Relaxed crystal structures

Mg2CdTe3 (Cc), relaxed in r2SCAN+rVV10:
{"group": "Cc", "cell": {"a": 7.914, "b": 13.713, "c": 7.921, "beta": 109.45}, "sites": [["Mg", "4a", 0, 0.0831, 0], ["Mg", "4a", 0.0017, 0.2495, 0.5001], ["Cd", "4a", 0.0016, 0.4161, 1.0007], ["Te", "4a", 0.3733, 0.0853, 0.122], ["Te", "4a", 0.3748, 0.2524, 0.6272], ["Te", "4a", 0.3806, 0.4166, 0.1272]]}

AgMg2GaTe4 (I-42m), relaxed in r2SCAN+rVV10:
{"group": "I-42m", "cell": {"a": 6.403, "c": 12.398}, "sites": [["Ag", "2a", 0, 0, 0], ["Mg", "4d", 0, 0.5, 0.25], ["Ga", "2b", 0, 0, 0.5], ["Te", "8i", 0.2383, 0.2383, 0.3792]]}

Mg3ZnTe4 (P-43m), relaxed in r2SCAN+rVV10:
{"group": "P-43m", "cell": {"a": 6.352}, "sites": [["Mg", "3c", 0, 0.5, 0.5], ["Zn", "1a", 0, 0, 0], ["Te", "4e", 0.2421, 0.2421, 0.2421]]}

Mg3ZnTe4 (I-42m), relaxed in r2SCAN+rVV10:
{"group": "I-42m", "cell": {"a": 6.356, "c": 12.687}, "sites": [["Zn", "2a", 0, 0, 0], ["Mg", "2b", 0, 0, 0.5], ["Mg", "4d", 0, 0.5, 0.25], ["Te", "8i", 0.2407, 0.2407, 0.1212]]}

MgCd2Te3 (Cc), relaxed in r2SCAN+rVV10:
{"group": "Cc", "cell": {"a": 7.946, "b": 13.766, "c": 7.953, "beta": 109.47}, "sites": [["Mg", "4a", 0, 0.0829, 0], ["Cd", "4a", 0.0007, 0.2493, 0.5018], ["Cd", "4a", 0.0013, 0.4166, 0.0012], ["Te", "4a", 0.3715, 0.0836, 0.1244], ["Te", "4a", 0.3776, 0.2522, 0.6251], ["Te", "4a", 0.3784, 0.4189, 0.1291]]}

MgCd2Te3 (Imm2), relaxed in r2SCAN+rVV10:
{"group": "Imm2", "cell": {"a": 13.777, "b": 4.597, "c": 6.475}, "sites": [["Mg", "2a", 0, 0, 0], ["Cd", "4c", 0.3337, 0, -0.0022], ["Te", "2b", 0, 0.5, 0.2421], ["Te", "4c", 0.3353, 0.5, 0.2513]]}
